Relaxed structures from a DFT study of W in place of Nb at the 180° domain wall on (11-20) in R3c LiNbO3

They can include metastable forms and reference structures, such as a clean host or a free molecule. Learned potentials proposed many of the starting structures, and made any amorphous part.

The defect with the wall at one place (Li44Nb43O132W, charge +1), relaxed in r2SCAN+rVV10:
220
Lattice="9.2254 2.9541 0 -9.2254 5.9081 0 4.6119 1.4767 28.1051" pbc="T T T"
O -1.555 2.26 0.289
O 3.065 4.896 0.337
O -6.168 5.215 0.29
O -1.549 7.85 0.335
O 3.155 2.046 0.624
O -1.458 4.999 0.625
Nb 4.105 3.536 1.25
Nb -0.507 6.492 1.246
Nb -2.807 3.52 1.303
Li 0.192 3.568 1.322
Li 7.069 3.581 1.296
Nb -7.419 6.473 1.302
Li -4.42 6.521 1.321
Li 2.457 6.535 1.296
O 5.481 4.981 1.953
O 0.868 7.936 1.954
O 5.458 2.27 2.207
O 0.844 5.224 2.208
O 0.878 1.927 2.262
O -3.735 4.881 2.261
O -1.42 3.399 2.823
O -6.033 6.354 2.824
O 3.191 3.759 2.926
O -1.422 6.714 2.926
O 7.785 3.509 3.169
O 3.172 6.463 3.168
Nb -0.528 2.045 3.829
Li 2.493 2.084 3.819
Nb -5.143 5 3.829
Li -2.118 5.039 3.815
Nb 1.774 4.998 3.835
Li 4.766 4.983 3.833
Li 0.154 7.938 3.833
Nb -2.838 7.95 3.834
O 0.887 3.487 4.5
O -3.727 6.44 4.5
O 0.873 0.77 4.737
O -3.741 3.723 4.733
O 5.51 3.388 4.84
O 0.896 6.343 4.84
O 3.2 4.881 5.403
O -1.413 7.835 5.404
O -1.419 2.268 5.478
O -6.032 5.22 5.477
O 3.185 2.017 5.729
O -1.43 4.972 5.726
Nb 1.761 0.582 6.387
Nb -2.852 3.537 6.38
Li 0.165 3.537 6.382
Nb 4.076 3.537 6.38
Li 7.079 3.543 6.377
Li -4.45 6.494 6.384
Nb -0.538 6.49 6.38
Li 2.466 6.497 6.378
O 5.504 4.973 7.055
O 0.891 7.924 7.056
O 5.495 2.248 7.303
O 0.882 5.199 7.3
O 0.881 1.917 7.389
O -3.733 4.873 7.386
O -1.428 3.408 7.962
O 3.196 3.733 8.039
O -6.037 6.356 7.964
O -1.418 6.688 8.039
O 7.801 3.503 8.284
O 3.191 6.454 8.287
Nb -0.553 2.073 8.935
Li 2.472 2.075 8.933
Nb 6.383 2.053 8.944
Nb -5.153 5.018 8.936
Li -2.146 5.026 8.944
Nb 1.767 5.006 8.941
Li 4.773 5.013 8.947
Li 0.149 7.956 8.942
O 0.885 3.485 9.615
O -3.728 6.446 9.617
O 5.507 3.401 9.942
O 10.097 3.722 9.867
O 0.895 6.352 9.936
O 5.494 6.693 9.873
O 3.205 4.871 10.499
O -1.403 7.825 10.502
O 7.789 5.207 10.604
O 3.187 8.167 10.61
O -1.432 4.971 10.846
O 3.181 2.01 10.855
Nb 4.083 3.529 11.489
Li 7.068 3.508 11.477
Li 0.199 3.556 11.516
Li -4.42 6.497 11.517
Nb -0.53 6.48 11.496
Li 2.449 6.467 11.478
Nb 6.392 6.472 11.504
Nb 1.777 9.419 11.472
O 5.476 4.989 12.179
O 0.878 7.939 12.178
O 5.482 2.272 12.409
O 0.896 5.243 12.411
O 0.91 1.911 12.531
O -3.76 4.86 12.545
O -1.419 3.409 13.069
O 3.147 3.778 13.126
O -5.99 6.319 13.105
O -1.467 6.704 13.126
O 7.76 3.504 13.365
O 3.181 6.539 13.378
Li 2.518 2.083 13.991
Li -2.106 5.043 13.999
Li 4.749 5.042 14.042
Nb 8.715 4.978 14.013
Li 0.153 8 14.031
Nb 6.4 2.061 14.078
Nb 1.773 4.986 14.1
W 4.115 7.943 14.066
O 0.821 3.533 14.736
O -3.803 6.456 14.681
O 5.353 3.409 14.988
O 9.953 3.731 15.032
O 0.757 6.382 14.993
O 5.311 6.747 15
O 3.092 4.886 15.598
O -1.557 7.804 15.621
O 3.099 8.168 15.602
O 7.657 5.185 15.652
O 2.963 2.127 15.937
O -1.651 5.072 15.938
Li 8.229 3.539 16.62
Nb 4.313 3.604 16.634
Nb 11.189 3.65 16.614
Li 3.671 6.509 16.631
Nb 6.662 6.536 16.617
Nb -0.295 6.557 16.625
Li 1.295 3.574 16.689
Li -3.291 6.507 16.653
O 5.267 5.103 17.262
O 0.658 8.04 17.275
O 9.886 4.853 17.535
O 5.269 7.795 17.518
O 5.237 2.244 17.579
O 0.615 5.191 17.591
O 2.919 3.734 18.131
O -1.687 6.689 18.142
O 7.562 6.349 18.25
O 2.944 9.265 18.226
O 7.552 3.632 18.486
O 2.945 6.574 18.487
Li 3.639 2.099 19.15
Nb 6.648 2.132 19.164
Li -0.967 5.073 19.153
Nb 2.031 5.093 19.166
Li 5.941 5.069 19.177
Nb 8.95 5.059 19.223
Li 1.362 8.019 19.168
Nb 4.355 8.025 19.166
O 0.635 3.615 19.829
O -3.98 6.583 19.818
O 5.234 3.387 20.051
O 0.624 6.338 20.055
O 9.85 3.713 20.153
O 5.232 6.678 20.154
O 7.542 5.197 20.721
O 2.931 8.153 20.722
O 2.939 4.867 20.787
O -1.672 7.826 20.789
O 2.929 2.143 21.042
O -1.683 5.1 21.042
Li 1.364 3.573 21.735
Nb 4.355 3.579 21.727
Li 8.268 3.576 21.734
Li -3.26 6.535 21.728
Nb -0.259 6.535 21.733
Li 3.659 6.537 21.712
Nb 6.653 6.556 21.73
Nb 2.062 9.492 21.731
O 5.248 5.094 22.376
O 0.637 8.05 22.379
O 9.852 4.849 22.625
O 5.244 7.806 22.629
O 5.237 2.235 22.692
O 0.624 5.19 22.691
O 2.924 3.729 23.253
O -1.687 6.684 23.252
O 7.562 6.348 23.362
O 2.955 9.306 23.371
O 7.55 3.629 23.602
O 2.939 6.583 23.597
Li 3.67 2.138 24.272
Li 5.944 5.028 24.29
Li -0.942 5.089 24.272
Nb 2.051 5.079 24.276
Nb 8.965 5.07 24.28
Nb -2.565 8.033 24.278
Li 1.328 7.984 24.294
Nb 4.35 8.022 24.292
O 0.657 3.606 24.931
O -3.953 6.556 24.935
O 5.249 3.349 25.172
O 0.637 6.304 25.172
O 9.861 3.716 25.276
O 5.249 6.667 25.277
O 7.562 5.185 25.837
O 2.949 8.138 25.836
O 2.99 4.844 25.889
O -1.623 7.797 25.889
O 12.188 5.085 26.145
O 7.575 8.039 26.146
Li 1.374 3.53 26.809
Li 8.252 3.546 26.782
Nb 11.246 3.601 26.809
Li -3.235 6.482 26.812
Li 3.64 6.499 26.785
Nb 6.638 6.55 26.809
Nb 4.337 3.57 26.866
Nb -0.274 6.523 26.864
O 5.291 5.064 27.475
O 0.678 8.018 27.474
O 5.385 2.214 27.763
O 10.002 4.848 27.807
O 0.773 5.168 27.763
O 5.388 7.802 27.808

The defect with the wall at one place (Li44Nb43O132W, charge +1), relaxed in r2SCAN+rVV10:
220
Lattice="9.2254 2.9541 0 -9.2254 5.9081 0 4.6119 1.4767 28.1051" pbc="T T T"
O -1.559 2.259 0.291
O 3.069 4.892 0.335
O -6.172 5.215 0.292
O -1.546 7.846 0.331
O 3.158 2.045 0.623
O -1.457 4.999 0.626
Nb -2.808 3.518 1.3
Nb 4.103 3.533 1.26
Li 0.192 3.566 1.325
Li 7.074 3.58 1.3
Nb -7.42 6.472 1.301
Li -4.42 6.519 1.322
Nb -0.507 6.489 1.251
Li 2.461 6.535 1.298
O 5.479 4.98 1.953
O 0.867 7.936 1.954
O 5.462 2.271 2.205
O 0.849 5.225 2.208
O 0.882 1.929 2.264
O -3.732 4.882 2.263
O -1.418 3.396 2.823
O -6.031 6.351 2.823
O 3.192 3.753 2.927
O -1.421 6.712 2.926
O 7.79 3.506 3.169
O 3.176 6.458 3.168
Nb -0.524 2.044 3.828
Li 2.491 2.078 3.822
Nb -5.138 4.998 3.827
Li -2.118 5.034 3.816
Nb 1.774 5.002 3.839
Li 4.772 4.988 3.836
Li 0.157 7.943 3.835
Nb -2.836 7.951 3.837
O 0.889 3.489 4.5
O -3.724 6.442 4.5
O 0.88 0.77 4.736
O -3.734 3.723 4.732
O 5.511 3.389 4.839
O 0.897 6.345 4.839
O 3.201 4.88 5.405
O -1.412 7.835 5.405
O -1.413 2.264 5.477
O -6.026 5.216 5.476
O 3.191 2.017 5.729
O -1.423 4.973 5.725
Nb 1.77 0.579 6.387
Nb -2.845 3.536 6.382
Li 0.167 3.534 6.383
Nb 4.079 3.537 6.383
Li 7.086 3.544 6.381
Li -4.448 6.49 6.388
Nb -0.536 6.491 6.384
Li 2.475 6.498 6.385
O 5.51 4.969 7.053
O 0.898 7.92 7.054
O 5.498 2.247 7.306
O 0.885 5.198 7.303
O 0.892 1.915 7.384
O -3.722 4.871 7.38
O -1.417 3.403 7.955
O 3.206 3.732 8.046
O -6.027 6.349 7.959
O -1.408 6.687 8.046
O 7.809 3.493 8.286
O 3.198 6.443 8.291
Nb -0.541 2.068 8.933
Li 2.489 2.069 8.938
Nb 6.386 2.054 8.944
Nb -5.145 5.013 8.94
Li -2.133 5.022 8.948
Nb 1.771 5.004 8.941
Li 4.789 5.01 8.945
Li 0.166 7.953 8.942
O 0.898 3.479 9.613
O -3.714 6.44 9.612
O 10.111 3.712 9.857
O 0.902 6.343 9.947
O 5.511 6.682 9.862
O 5.511 3.392 9.952
O 3.204 4.868 10.521
O -1.402 7.823 10.523
O 7.806 5.202 10.592
O 3.207 8.162 10.603
O 3.206 2.005 10.863
O -1.41 4.971 10.851
Li 0.187 3.533 11.518
Nb 4.086 3.539 11.501
Li 7.091 3.529 11.485
Nb 11.001 3.528 11.476
Li -4.428 6.48 11.505
Nb -0.523 6.49 11.506
Li 2.462 6.49 11.482
Nb 6.399 6.479 11.503
O 5.503 4.973 12.179
O 0.911 7.921 12.179
O 5.505 2.25 12.42
O 0.917 5.218 12.427
O 0.931 1.913 12.503
O -3.731 4.863 12.517
O -1.385 3.383 13.046
O -5.958 6.293 13.094
O 3.194 3.745 13.163
O -1.423 6.67 13.162
O 7.798 3.48 13.373
O 3.225 6.51 13.392
Li 2.472 2.007 14.046
Li -2.119 4.973 14.04
Nb 1.775 4.962 14.084
Li 4.824 5.019 14.086
Nb 8.693 4.974 14.051
Nb -2.822 7.944 14.055
W 4.12 7.934 14.074
Li 0.227 7.981 14.073
O 0.85 3.51 14.748
O -3.779 6.444 14.698
O 5.455 6.766 14.938
O 10.116 3.758 14.954
O 5.497 3.384 15.057
O 0.904 6.356 15.063
O 3.2 4.899 15.604
O -1.431 7.845 15.617
O 3.18 8.163 15.607
O 7.73 5.234 15.655
O 3.159 2.026 15.919
O -1.453 4.996 15.916
Nb 4.109 3.517 16.587
Li 0.124 3.6 16.612
Li 7.089 3.574 16.553
Nb -0.499 6.482 16.583
Li 2.477 6.531 16.557
Li -4.48 6.554 16.598
Nb 10.975 3.617 16.682
Nb 6.429 6.515 16.683
O 5.444 5.019 17.237
O 0.858 7.967 17.238
O 9.923 4.914 17.548
O 5.337 7.859 17.529
O 5.342 2.28 17.579
O 0.724 5.225 17.588
O 3.076 9.298 18.142
O 3.052 3.708 18.207
O 7.667 6.37 18.168
O -1.549 6.677 18.211
O 7.561 3.619 18.502
O 2.959 6.558 18.502
Nb 2.014 5.066 19.137
Nb -2.595 8.024 19.141
Li 3.673 2.076 19.184
Li -0.935 5.049 19.184
Li 5.887 5.02 19.218
Li 1.312 7.968 19.209
Nb 4.308 8.031 19.192
Nb 8.891 5.069 19.263
O 0.637 3.611 19.835
O -3.969 6.57 19.827
O 5.261 3.366 20.088
O 9.852 3.707 20.131
O 0.653 6.32 20.089
O 5.237 6.669 20.134
O 7.527 5.208 20.708
O 2.924 8.168 20.694
O 2.934 4.848 20.799
O -1.676 7.808 20.8
O 2.934 2.138 21.042
O -1.676 5.094 21.042
Li 1.358 3.608 21.733
Nb 4.339 3.599 21.732
Li 8.229 3.562 21.733
Nb 11.262 3.611 21.735
Li 3.613 6.528 21.705
Li -3.266 6.573 21.728
Nb -0.27 6.552 21.732
Nb 6.618 6.594 21.746
O 5.243 5.103 22.384
O 0.634 8.058 22.382
O 9.846 4.855 22.614
O 5.234 7.814 22.619
O 5.219 2.245 22.713
O 0.608 5.199 22.711
O 2.911 3.722 23.265
O -1.7 6.678 23.264
O 7.556 6.346 23.354
O 2.949 9.304 23.358
O 7.546 3.628 23.601
O 2.935 6.582 23.593
Li 3.671 2.14 24.265
Li 5.943 5.028 24.293
Li -0.939 5.091 24.268
Nb 2.041 5.081 24.272
Nb 8.956 5.07 24.285
Nb -2.575 8.032 24.273
Li 1.324 7.986 24.295
Nb 4.333 8.022 24.308
O 0.646 3.604 24.935
O -3.964 6.555 24.938
O 5.248 3.356 25.179
O 0.635 6.31 25.177
O 9.86 3.717 25.269
O 5.248 6.669 25.272
O 7.559 5.187 25.83
O 2.945 8.139 25.827
O 2.979 4.844 25.892
O -1.634 7.796 25.893
O 12.189 5.084 26.142
O 7.575 8.037 26.145
Li 1.371 3.539 26.807
Li 8.236 3.546 26.78
Nb 11.239 3.612 26.816
Li -3.237 6.488 26.812
Li 3.626 6.498 26.787
Nb 6.637 6.555 26.815
Nb 4.333 3.575 26.863
Nb -0.28 6.53 26.862
O 5.288 5.068 27.475
O 0.676 8.021 27.474
O 5.38 2.219 27.766
O 10.005 4.848 27.801
O 0.768 5.173 27.766
O 5.391 7.802 27.805
